Relaxed crystal structures

Sr2Ge2Si (Immm), relaxed in r2SCAN:
{"group": "Immm", "cell": {"a": 3.851, "b": 5.206, "c": 14.15}, "sites": [["Sr", "4i", 0, 0, 0.3515], ["Ge", "4i", 0, 0, 0.1182], ["Si", "2b", 0, 0.5, 0.5]]}

Sr2Ge2Si (Cmcm), relaxed in r2SCAN:
{"group": "Cmcm", "cell": {"a": 4.752, "b": 25.99, "c": 4.195}, "sites": [["Sr", "4c", 0, 0.4294, 0.25], ["Sr", "4c", 0, 0.7004, 0.25], ["Si", "4c", 0, 0.0204, 0.25], ["Ge", "4c", 0, 0.1154, 0.25], ["Ge", "4c", 0, 0.8268, 0.25]]}

Sr2Ge2Si (Cmcm), relaxed in r2SCAN:
{"group": "Cmcm", "cell": {"a": 4.348, "b": 25.777, "c": 4.608}, "sites": [["Sr", "4c", 0, 0.4304, 0.25], ["Sr", "4c", 0, 0.8009, 0.25], ["Si", "4c", 0, 0.0203, 0.25], ["Ge", "4c", 0, 0.113, 0.25], ["Ge", "4c", 0, 0.67, 0.25]]}

Sr2Ge2Si (Cmcm), relaxed in r2SCAN:
{"group": "Cmcm", "cell": {"a": 4.244, "b": 25.757, "c": 4.724}, "sites": [["Sr", "4c", 0, 0.43, 0.25], ["Sr", "4c", 0, 0.8005, 0.25], ["Ge", "4c", 0, 0.0233, 0.25], ["Si", "4c", 0, 0.1155, 0.25], ["Ge", "4c", 0, 0.6701, 0.25]]}

Sr2Ge2Si (P21/m), relaxed in r2SCAN:
{"group": "P2_1/m", "cell": {"a": 5.025, "b": 4.069, "c": 13.045, "beta": 101.34}, "sites": [["Sr", "2e", 0.5733, 0.75, 0.1436], ["Sr", "2e", 0.7039, 0.25, 0.4016], ["Ge", "2e", 0.9247, 0.25, 0.0455], ["Si", "2e", 0.1828, 0.25, 0.2293], ["Ge", "2e", 0.1321, 0.75, 0.3376]]}

Sr2Ge2Si (Cmmm), relaxed in r2SCAN:
{"group": "Cmmm", "cell": {"a": 8.742, "b": 9.104, "c": 7.002}, "sites": [["Sr", "4i", 0, 0.2551, 0], ["Sr", "4f", 0.25, 0.25, 0.5], ["Si", "4k", 0, 0, 0.3305], ["Ge", "8o", 0.2498, 0, 0.1792]]}

Sr2Ge2Si (I4122), relaxed in r2SCAN:
{"group": "I4_122", "cell": {"a": 6.29, "c": 28.159}, "sites": [["Sr", "8c", 0, 0, 0.2512], ["Sr", "8f", 0.7367, 0.25, 0.125], ["Si", "8c", 0, 0, 0.042], ["Ge", "16g", 0.2432, 0.2574, 0.0807]]}

Sr2Ge2Si (Fmmm), relaxed in r2SCAN:
{"group": "Fmmm", "cell": {"a": 8.599, "b": 13.959, "c": 9.162}, "sites": [["Sr", "8c", 0, 0.25, 0.25], ["Sr", "8d", 0.25, 0, 0.25], ["Si", "8h", 0, 0.0857, 0], ["Ge", "16o", 0.2628, 0.159, 0]]}

Sr2Ge2Si (P42/mcm), relaxed in r2SCAN:
{"group": "P4_2/mcm", "cell": {"a": 6.308, "c": 14.048}, "sites": [["Sr", "4j", 0.2564, 0.2564, 0.5], ["Sr", "4e", 0, 0.5, 0.25], ["Si", "4g", 0, 0, 0.166], ["Ge", "8o", 0.2454, 0.2454, 0.0875]]}

Sr2Ge2Si (C2/m), relaxed in r2SCAN:
{"group": "C2/m", "cell": {"a": 10.175, "b": 7.004, "c": 8.853, "beta": 117.37}, "sites": [["Sr", "4i", 0.2497, 0, 0.1179], ["Sr", "4i", 0.226, 0, 0.6268], ["Si", "4g", 0, 0.3338, 0], ["Ge", "8j", 0.0115, 0.1819, 0.2503]]}

Sr2Ge2Si (Pmmn), relaxed in r2SCAN:
{"group": "Pmmn", "origin": 2, "cell": {"a": 7.027, "b": 9.075, "c": 8.764}, "sites": [["Sr", "4e", 0.25, 0.4953, 0.1228], ["Sr", "4e", 0.25, 0.4833, 0.6339], ["Si", "4f", 0.5848, 0.25, 0.1281], ["Ge", "4f", 0.434, 0.25, 0.376], ["Ge", "4f", 0.4306, 0.25, 0.8812]]}

Sr2Ge2Si (P-1), relaxed in r2SCAN:
{"group": "P-1", "cell": {"a": 6.158, "b": 6.174, "c": 7.812, "alpha": 69.98, "beta": 88.97, "gamma": 82.36}, "sites": [["Sr", "2i", 0.3803, 0.0167, 0.248], ["Sr", "2i", 0.8788, 0.5011, 0.2535], ["Si", "2i", 0.8779, 0.0895, 0.0853], ["Ge", "2i", 0.3762, 0.5763, 0.1072], ["Ge", "2i", 0.8759, 0.9168, 0.4093]]}

Sr2Ge3 (C2/m), relaxed in r2SCAN:
{"group": "C2/m", "cell": {"a": 10.149, "b": 7.102, "c": 8.938, "beta": 117.15}, "sites": [["Sr", "4i", 0.2494, 0, 0.1169], ["Sr", "4i", 0.2316, 0, 0.6282], ["Ge", "4g", 0, 0.3269, 0], ["Ge", "8j", 0.0099, 0.1782, 0.2568]]}

Sr2Ge3 (P-1), relaxed in r2SCAN:
{"group": "P-1", "cell": {"a": 6.185, "b": 6.199, "c": 7.938, "alpha": 69.72, "beta": 89.67, "gamma": 83.63}, "sites": [["Sr", "2i", 0.3792, 0.0095, 0.2483], ["Sr", "2i", 0.8848, 0.5038, 0.2499], ["Ge", "2i", 0.8723, 0.0922, 0.0889], ["Ge", "2i", 0.3836, 0.5689, 0.1081], ["Ge", "2i", 0.873, 0.9115, 0.4176]]}

Sr2Ge2Si (C2/c), relaxed in r2SCAN:
{"group": "C2/c", "cell": {"a": 8.119, "b": 9.277, "c": 15.192, "beta": 104.72}, "sites": [["Sr", "8f", 0.1821, 0.1486, 0.8746], ["Sr", "8f", 0.6898, 0.1413, 0.8767], ["Si", "8f", 0.8942, 0.8999, 0.7927], ["Ge", "8f", 0.3999, 0.8986, 0.8034], ["Ge", "8f", 0.98, 0.8778, 0.9544]]}

Sr2Ge2Si (P41212), relaxed in r2SCAN:
{"group": "P4_12_12", "cell": {"a": 8.882, "c": 14.152}, "sites": [["Sr", "4a", 0.1154, 0.1154, 0], ["Sr", "4a", 0.6255, 0.6255, 0], ["Sr", "8b", 0.1198, 0.636, 0.0067], ["Ge", "8b", 0.1232, 0.6248, 0.417], ["Ge", "8b", 0.1286, 0.1316, 0.5884], ["Si", "8b", 0.1226, 0.374, 0.3367]]}

Sr2Ge3 (P41212), relaxed in r2SCAN:
{"group": "P4_12_12", "cell": {"a": 8.928, "c": 14.328}, "sites": [["Sr", "4a", 0.1163, 0.1163, 0], ["Sr", "4a", 0.6259, 0.6259, 0], ["Sr", "8b", 0.1195, 0.6315, 0.0041], ["Ge", "8b", 0.1253, 0.6322, 0.4145], ["Ge", "8b", 0.1226, 0.1312, 0.5868], ["Ge", "8b", 0.1239, 0.3734, 0.3359]]}
